Relaxed structures: P4/mmm Ba2Nb5O9(001) on R-3m Cs2O(0001)

5 cells of Ba2Nb5O9(001) on 6 of Cs2O(0001), with [100] along [1-210]; the film is strained by +3.6% and −0.3% in the plane and −0.9% along its normal. The learned potential PET-MAD placed the film on the substrate, for up to three pairs of terminations. DFT then relaxed up to 6 Å on each side of the interface, with the rest of the substrate held and the rest of the film rigid, and the same atoms of each slab alone.

The interface (10 Ba, 36 Cs, 25 Nb and 63 O atoms), relaxed in r2SCAN+rVV10:
134
Lattice="4.1547 0 0 0 21.5882 0 0 0 43.2" pbc="T T F"
Cs 0.005 0.002 7.241
Cs 2.083 3.6 7.241
Cs 0.005 7.198 7.241
Cs 2.083 10.796 7.241
Cs 0.005 14.394 7.241
Cs 2.083 17.992 7.241
O 4.153 2.414 8.792
O 2.076 6.012 8.792
O 4.153 9.61 8.792
O 2.076 13.208 8.792
O 4.153 16.806 8.792
O 2.076 20.404 8.792
Cs 2.085 1.201 10.259
Cs 0.007 4.799 10.259
Cs 2.085 8.397 10.259
Cs 0.007 11.995 10.259
Cs 2.085 15.593 10.259
Cs 0.007 19.191 10.259
Cs 0 2.399 13.573
Cs 2.077 5.997 13.573
Cs 0 9.595 13.573
Cs 2.077 13.193 13.573
Cs 0 16.791 13.573
Cs 2.077 20.389 13.573
O 2.077 1.199 15.09
O 0 4.797 15.09
O 2.077 8.395 15.09
O 0 11.994 15.09
O 2.077 15.591 15.09
O 0 19.19 15.09
Cs 0 0 16.607
Cs 2.077 3.598 16.607
Cs 0 7.196 16.607
Cs 2.077 10.794 16.607
Cs 0 14.392 16.607
Cs 2.077 17.99 16.607
Cs 2.067 8.377 19.719
Cs 4.151 4.838 19.771
Cs 0.01 12.02 19.888
Cs 2.075 1.126 20.027
Cs 2.085 15.497 19.974
Cs 0.004 19.275 20.003
O 2.074 3.675 21.193
O 4.143 7.257 21.245
O 2.087 10.675 21.185
O 2.084 17.945 21.242
O 0.006 0.077 21.618
O 0.009 14.352 21.554
Cs 4.139 2.613 22.844
Cs 2.072 6.12 22.792
Cs 4.146 9.506 22.774
Cs 0.006 16.757 22.87
Cs 2.086 12.946 22.979
Cs 2.089 20.371 23.134
O 2.116 1.159 25.853
O 0.039 3.324 25.899
O 2.116 5.47 25.879
O 0.039 7.627 25.872
O 2.116 9.801 25.86
O 0.039 11.97 25.872
O 2.116 14.13 25.886
O 0.038 16.267 25.914
O 2.115 18.417 25.867
O 0.037 20.583 25.871
Nb 0.039 1.155 25.976
Nb 0.039 5.479 25.985
Nb 0.039 9.802 25.982
Nb 0.038 14.123 25.993
Nb 0.037 18.419 25.986
Nb 2.115 1.157 27.91
Nb 0.039 3.312 27.926
Nb 2.116 5.475 27.923
Nb 0.039 7.637 27.91
Nb 2.116 9.796 27.911
Nb 0.039 11.958 27.913
Nb 2.116 14.114 27.929
Nb 0.038 16.274 27.942
Nb 2.116 18.43 27.921
Nb 0.038 20.588 27.91
O 2.116 3.315 27.983
O 2.116 7.636 27.976
O 2.116 11.955 27.978
O 2.116 16.273 27.997
O 2.116 20.588 27.973
Nb 0.039 1.157 29.919
Nb 0.039 5.477 29.921
Nb 0.039 9.793 29.916
Nb 0.038 14.108 29.926
Nb 0.038 18.432 29.923
O 2.116 1.154 30.039
O 2.116 5.478 30.049
O 0.039 7.638 30.048
O 2.116 9.795 30.039
O 0.039 11.949 30.049
O 2.116 18.436 30.047
O 0.039 20.589 30.047
O 0.039 3.315 30.059
O 2.116 14.109 30.054
O 0.039 16.272 30.069
Ba 2.119 3.32 31.894
Ba 2.119 7.638 31.894
Ba 2.119 11.955 31.894
Ba 2.119 16.273 31.894
Ba 2.119 20.59 31.894
O 0.036 1.155 32.046
O 0.036 5.473 32.046
O 0.036 9.791 32.046
O 0.036 14.108 32.046
O 0.036 18.426 32.046
Nb 0.04 1.16 34.011
O 2.115 1.16 34.017
O 0.043 3.314 34.028
Nb 0.04 5.478 34.011
O 2.115 5.478 34.017
O 0.043 7.632 34.028
Nb 0.04 9.795 34.011
O 2.115 9.795 34.017
O 0.043 11.95 34.028
Nb 0.04 14.113 34.011
O 2.115 14.113 34.017
O 0.043 16.267 34.028
Nb 0.04 18.43 34.011
O 2.115 18.431 34.017
O 0.043 20.585 34.028
Ba 2.125 3.318 35.795
Ba 2.125 7.636 35.795
Ba 2.125 11.954 35.795
Ba 2.125 16.271 35.795
Ba 2.125 20.589 35.795
O 0.032 1.15 35.965
O 0.032 5.468 35.965
O 0.032 9.786 35.965
O 0.032 14.103 35.965
O 0.032 18.421 35.965

The strained slab of P4/mmm Ba2Nb5O9(001) alone (10 Ba, 25 Nb and 45 O atoms), relaxed in r2SCAN+rVV10:
80
Lattice="4.1547 0 0 0 21.5882 0 0 0 24" pbc="T T F"
O 2.11 1.163 6.962
O 0.033 3.32 6.979
O 2.11 5.48 6.962
O 0.033 7.637 6.979
O 2.11 9.798 6.962
O 0.032 11.955 6.979
O 2.11 14.115 6.962
O 0.033 16.273 6.979
O 2.11 18.433 6.963
O 0.033 20.59 6.979
Nb 0.033 1.163 7.069
Nb 0.033 5.481 7.069
Nb 0.033 9.799 7.069
Nb 0.033 14.117 7.069
Nb 0.033 18.434 7.07
Nb 2.11 1.162 9.005
Nb 0.033 3.322 9.004
Nb 2.11 5.48 9.006
Nb 0.033 7.64 9.004
Nb 2.11 9.797 9.005
Nb 0.033 11.956 9.004
Nb 2.11 14.115 9.006
Nb 0.033 16.274 9.005
Nb 2.11 18.433 9.006
Nb 0.033 20.595 9.004
O 2.11 3.321 9.075
O 2.11 7.639 9.074
O 2.11 11.956 9.075
O 2.11 16.274 9.075
O 2.11 20.592 9.075
Nb 0.032 1.162 11.014
Nb 0.032 5.48 11.014
Nb 0.032 9.797 11.014
Nb 0.032 14.115 11.014
Nb 0.032 18.433 11.014
O 2.11 1.163 11.137
O 0.033 3.321 11.147
O 2.11 5.481 11.137
O 0.033 7.639 11.147
O 2.11 9.798 11.137
O 0.033 11.956 11.147
O 2.11 14.115 11.137
O 0.033 16.274 11.147
O 2.11 18.434 11.137
O 0.033 20.592 11.147
Ba 2.112 3.325 12.986
Ba 2.112 7.642 12.986
Ba 2.112 11.96 12.986
Ba 2.112 16.277 12.986
Ba 2.112 20.595 12.986
O 0.029 1.16 13.139
O 0.029 5.478 13.139
O 0.029 9.795 13.139
O 0.029 14.113 13.139
O 0.029 18.431 13.139
Nb 0.033 1.165 15.104
O 2.108 1.165 15.11
O 0.036 3.319 15.12
Nb 0.033 5.482 15.104
O 2.108 5.482 15.11
O 0.036 7.637 15.12
Nb 0.033 9.8 15.104
O 2.108 9.8 15.11
O 0.036 11.954 15.12
Nb 0.033 14.117 15.104
O 2.108 14.118 15.11
O 0.036 16.272 15.12
Nb 0.033 18.435 15.104
O 2.108 18.435 15.11
O 0.036 20.59 15.12
Ba 2.118 3.323 16.887
Ba 2.118 7.641 16.887
Ba 2.118 11.958 16.887
Ba 2.118 16.276 16.887
Ba 2.118 20.593 16.887
O 0.025 1.155 17.058
O 0.025 5.473 17.058
O 0.025 9.79 17.058
O 0.025 14.108 17.058
O 0.025 18.425 17.058

The interface (10 Ba, 36 Cs, 25 Nb and 63 O atoms), relaxed in r2SCAN+rVV10:
134
Lattice="4.1547 0 0 0 21.5882 0 0 0 43.2" pbc="T T F"
Cs 0.005 0.002 6.987
Cs 2.083 3.6 6.987
Cs 0.005 7.198 6.987
Cs 2.083 10.796 6.987
Cs 0.005 14.394 6.987
Cs 2.083 17.992 6.987
O 4.153 2.414 8.538
O 2.076 6.012 8.538
O 4.153 9.61 8.538
O 2.076 13.208 8.538
O 4.153 16.806 8.538
O 2.076 20.404 8.538
Cs 2.085 1.201 10.005
Cs 0.007 4.799 10.005
Cs 2.085 8.397 10.005
Cs 0.007 11.995 10.005
Cs 2.085 15.593 10.005
Cs 0.007 19.191 10.005
Cs 0 2.399 13.319
Cs 2.077 5.997 13.319
Cs 0 9.595 13.319
Cs 2.077 13.193 13.319
Cs 0 16.791 13.319
Cs 2.077 20.389 13.319
O 2.077 1.199 14.836
O 0 4.797 14.836
O 2.077 8.395 14.836
O 0 11.994 14.836
O 2.077 15.591 14.836
O 0 19.19 14.836
Cs 0 0 16.353
Cs 2.077 3.598 16.353
Cs 0 7.196 16.353
Cs 2.077 10.794 16.353
Cs 0 14.392 16.353
Cs 2.077 17.99 16.353
Cs 4.135 11.986 19.595
Cs 2.094 15.606 19.586
Cs 2.133 8.366 19.715
Cs 4.124 19.229 19.716
Cs 2.105 1.189 19.84
Cs 4.121 4.779 19.823
O 2.076 10.845 21.124
O 0.008 14.388 21.089
O 2.052 17.931 21.154
O 2.039 3.599 21.328
O 0.051 7.258 21.268
O 0.023 21.546 21.343
Cs 2.033 13.248 22.604
Cs 0.043 16.711 22.631
Cs 0.083 9.727 22.668
Cs 0.053 2.358 22.845
Cs 2.045 6.073 22.794
Cs 2.02 20.246 22.79
O 1.217 2.244 26.082
O 1.211 6.566 26.082
O 1.213 10.885 26.08
O 1.215 15.201 26.079
O 1.212 19.523 26.081
Ba 3.301 0.1 26.26
Ba 3.291 4.405 26.257
Ba 3.281 8.712 26.266
Ba 3.304 13.04 26.268
Ba 3.283 17.37 26.276
O 1.217 0.093 28.013
Nb 1.216 2.252 28.027
O 3.293 2.251 28.018
O 1.214 4.406 28.01
Nb 1.212 6.562 28.027
O 3.289 6.561 28.02
O 1.211 8.722 28.013
Nb 1.214 10.88 28.023
O 3.291 10.88 28.018
O 1.217 13.041 28.013
Nb 1.215 15.201 28.023
O 3.292 15.201 28.018
O 1.212 17.363 28.013
Nb 1.214 19.527 28.027
O 3.291 19.527 28.02
O 1.215 2.252 29.989
O 1.212 6.566 29.989
O 1.213 10.885 29.987
O 1.214 15.203 29.987
O 1.213 19.523 29.989
Ba 3.291 0.091 30.159
Ba 3.291 4.407 30.16
Ba 3.291 8.725 30.158
Ba 3.291 13.042 30.157
Ba 3.291 17.36 30.159
O 1.212 0.089 31.99
O 3.289 2.247 31.979
O 1.212 4.407 31.99
O 3.289 6.565 31.979
O 1.212 8.724 31.99
O 3.289 10.883 31.979
O 1.212 13.042 31.99
O 3.289 15.2 31.979
O 1.212 17.359 31.99
O 3.289 19.518 31.979
Nb 1.213 2.25 32.113
Nb 1.213 6.567 32.113
Nb 1.213 10.885 32.113
Nb 1.213 15.203 32.113
Nb 1.213 19.52 32.113
O 3.291 0.088 34.047
O 3.291 4.406 34.047
O 3.291 8.723 34.047
O 3.291 13.041 34.047
O 3.291 17.359 34.047
Nb 1.215 0.079 34.146
Nb 3.292 2.248 34.134
Nb 1.215 4.396 34.146
Nb 3.292 6.565 34.134
Nb 1.215 8.714 34.146
Nb 3.292 10.883 34.134
Nb 1.215 13.032 34.146
Nb 3.292 15.201 34.134
Nb 1.215 17.349 34.146
Nb 3.292 19.518 34.134
Nb 1.218 2.258 36.061
Nb 1.218 6.576 36.061
Nb 1.218 10.893 36.061
Nb 1.218 15.211 36.061
Nb 1.218 19.529 36.061
O 1.212 0.087 36.173
O 3.291 2.246 36.19
O 1.212 4.404 36.173
O 3.291 6.564 36.19
O 1.212 8.722 36.173
O 3.291 10.881 36.19
O 1.212 13.04 36.173
O 3.291 15.199 36.19
O 1.212 17.358 36.173
O 3.291 19.517 36.19

The strained slab of P4/mmm Ba2Nb5O9(001) alone (10 Ba, 25 Nb and 45 O atoms), relaxed in r2SCAN+rVV10:
80
Lattice="4.1547 0 0 0 21.5882 0 0 0 24" pbc="T T F"
O 1.214 2.25 6.961
O 1.214 6.568 6.961
O 1.214 10.886 6.961
O 1.214 15.203 6.961
O 1.214 19.521 6.961
Ba 3.296 0.091 7.114
Ba 3.296 4.409 7.114
Ba 3.296 8.727 7.114
Ba 3.296 13.044 7.114
Ba 3.296 17.362 7.114
O 1.217 0.091 8.881
O 3.293 2.25 8.89
Nb 1.217 2.25 8.893
O 1.217 4.409 8.881
Nb 1.217 6.568 8.893
O 3.293 6.568 8.89
O 1.217 8.727 8.881
Nb 1.217 10.886 8.893
O 3.293 10.885 8.89
O 1.217 13.044 8.881
Nb 1.217 15.203 8.893
O 3.293 15.203 8.89
O 1.217 17.362 8.881
Nb 1.217 19.521 8.893
O 3.293 19.521 8.89
O 1.216 2.253 10.862
O 1.216 6.57 10.862
O 1.216 10.888 10.862
O 1.216 15.206 10.862
O 1.216 19.523 10.862
Ba 3.294 0.091 11.021
Ba 3.294 4.409 11.021
Ba 3.294 8.727 11.021
Ba 3.294 13.044 11.021
Ba 3.294 17.362 11.021
O 1.216 0.091 12.862
O 3.292 2.25 12.852
O 1.216 4.409 12.862
O 3.292 6.567 12.852
O 1.216 8.727 12.862
O 3.292 10.885 12.852
O 1.216 13.044 12.862
O 3.292 15.203 12.852
O 1.216 17.362 12.862
O 3.292 19.52 12.852
Nb 1.217 2.252 12.986
Nb 1.217 6.57 12.986
Nb 1.217 10.887 12.986
Nb 1.217 15.205 12.986
Nb 1.217 19.523 12.986
O 3.294 0.09 14.92
O 3.294 4.408 14.92
O 3.294 8.726 14.92
O 3.294 13.043 14.92
O 3.294 17.361 14.92
Nb 1.219 0.081 15.019
Nb 3.295 2.25 15.006
Nb 1.219 4.399 15.019
Nb 3.295 6.568 15.006
Nb 1.219 8.716 15.019
Nb 3.295 10.885 15.006
Nb 1.219 13.034 15.019
Nb 3.295 15.203 15.006
Nb 1.219 17.352 15.019
Nb 3.295 19.521 15.006
Nb 1.221 2.261 16.933
Nb 1.221 6.578 16.933
Nb 1.221 10.896 16.933
Nb 1.221 15.214 16.933
Nb 1.221 19.531 16.933
O 1.216 0.089 17.046
O 1.216 4.407 17.046
O 1.216 8.725 17.046
O 1.216 13.042 17.046
O 1.216 17.36 17.046
O 3.294 2.248 17.063
O 3.294 6.566 17.063
O 3.294 10.884 17.063
O 3.294 15.202 17.063
O 3.294 19.519 17.063
